Relaxed crystal structures

BaPb2Cl6 (P-31m), relaxed in HSEsol:
{"group": "P-31m", "cell": {"a": 7.342, "c": 6.547}, "sites": [["Ba", "1a", 0, 0, 0], ["Pb", "2d", "1/3", "2/3", 0.5], ["Cl", "6k", 0.3465, 0, 0.2592]]}

BaPb2F6 (I4/mmm), relaxed in HSEsol:
{"group": "I4/mmm", "cell": {"a": 4.214, "c": 17.872}, "sites": [["Ba", "2a", 0, 0, 0], ["Pb", "4e", 0, 0, 0.331], ["F", "4d", 0, 0.5, 0.25], ["F", "8g", 0, 0.5, 0.0877]]}

BaPb2F6 (Pnma), relaxed in HSEsol:
{"group": "Pnma", "cell": {"a": 6.493, "b": 11.768, "c": 7.654}, "sites": [["Ba", "4c", 0.2519, 0.25, 0.1064], ["Pb", "8d", 0.2534, 0.5844, 0.1041], ["F", "4c", 0.8541, 0.25, 0.0619], ["F", "8d", 0.8641, 0.5758, 0.0708], ["F", "4c", 0.4954, 0.25, 0.835], ["F", "8d", 0.4638, 0.5882, 0.8476]]}

BaBi2O2F4 (I4/mmm), relaxed in HSEsol:
{"group": "I4/mmm", "cell": {"a": 4.017, "c": 17.807}, "sites": [["Ba", "2a", 0, 0, 0], ["Bi", "4e", 0, 0, 0.3175], ["O", "4d", 0, 0.5, 0.25], ["F", "8g", 0, 0.5, 0.0921]]}

Ba(IO3)2 (Pa-3), relaxed in HSEsol:
{"group": "Pa-3", "cell": {"a": 9.33}, "sites": [["Ba", "4a", 0, 0, 0], ["I", "8c", 0.2524, 0.2524, 0.2524], ["O", "24d", 0.1852, 0.2992, 0.4255]]}

BaPb2F6 (P-62m), relaxed in HSEsol:
{"group": "P-62m", "cell": {"a": 6.526, "c": 3.88}, "sites": [["Ba", "1b", 0, 0, 0.5], ["Pb", "2c", "1/3", "2/3", 0], ["F", "3f", 0.266, 0, 0], ["F", "3g", 0.5822, 0, 0.5]]}

BaPb2F6 (P-6), relaxed in HSEsol:
{"group": "P-6", "cell": {"a": 6.575, "c": 3.791}, "sites": [["Pb", "1b", 0, 0, 0.5], ["Ba", "1c", "1/3", "2/3", 0], ["Pb", "1e", "2/3", "1/3", 0], ["F", "3j", 0.26, 0.0147, 0], ["F", "3k", 0.5897, 0.0035, 0.5]]}

BaPb2F6 (P3), relaxed in HSEsol:
{"group": "P3", "cell": {"a": 6.568, "c": 3.859}, "sites": [["Ba", "1a", 0, 0, 0], ["Pb", "1b", "1/3", "2/3", 0.1399], ["Pb", "1c", "2/3", "1/3", 0.5268], ["F", "3d", 0.0738, 0.7446, 0.5096], ["F", "3d", 0.4226, 0.0731, 0.0291]]}

BaPb2F6 (P-62c), relaxed in HSEsol:
{"group": "P-62c", "cell": {"a": 6.575, "c": 7.584}, "sites": [["Pb", "2a", 0, 0, 0], ["Ba", "2c", "1/3", "2/3", 0.25], ["Pb", "2d", "2/3", "1/3", 0.25], ["F", "6g", 0.5881, 0, 0], ["F", "6h", 0.2616, 0.0178, 0.25]]}

BaPb2F6 (P31c), relaxed in HSEsol:
{"group": "P31c", "cell": {"a": 6.627, "c": 7.62}, "sites": [["Ba", "2b", "1/3", "2/3", 0], ["Pb", "2a", 0, 0, 0.2377], ["Pb", "2b", "1/3", "2/3", 0.5146], ["F", "6c", 0.0088, 0.2557, 0.4852], ["F", "6c", 0.0427, 0.6103, 0.7235]]}

TlBaBiF6 (P-6), relaxed in HSEsol:
{"group": "P-6", "cell": {"a": 6.669, "c": 3.759}, "sites": [["Bi", "1b", 0, 0, 0.5], ["Ba", "1c", "1/3", "2/3", 0], ["Tl", "1e", "2/3", "1/3", 0], ["F", "3j", 0.2333, 1.0081, 0], ["F", "3k", 0.6211, 0.9534, 0.5]]}

BaPb2Cl6 (Pnma), relaxed in HSEsol:
{"group": "Pnma", "cell": {"a": 7.652, "b": 13.74, "c": 9.1}, "sites": [["Ba", "4c", 0.2498, 0.25, 0.1029], ["Pb", "8d", 0.2654, 0.5836, 0.0981], ["Cl", "4c", 0.8523, 0.25, 0.0698], ["Cl", "8d", 0.8609, 0.5762, 0.0807], ["Cl", "4c", 0.4961, 0.25, 0.8344], ["Cl", "8d", 0.4772, 0.5835, 0.8421]]}
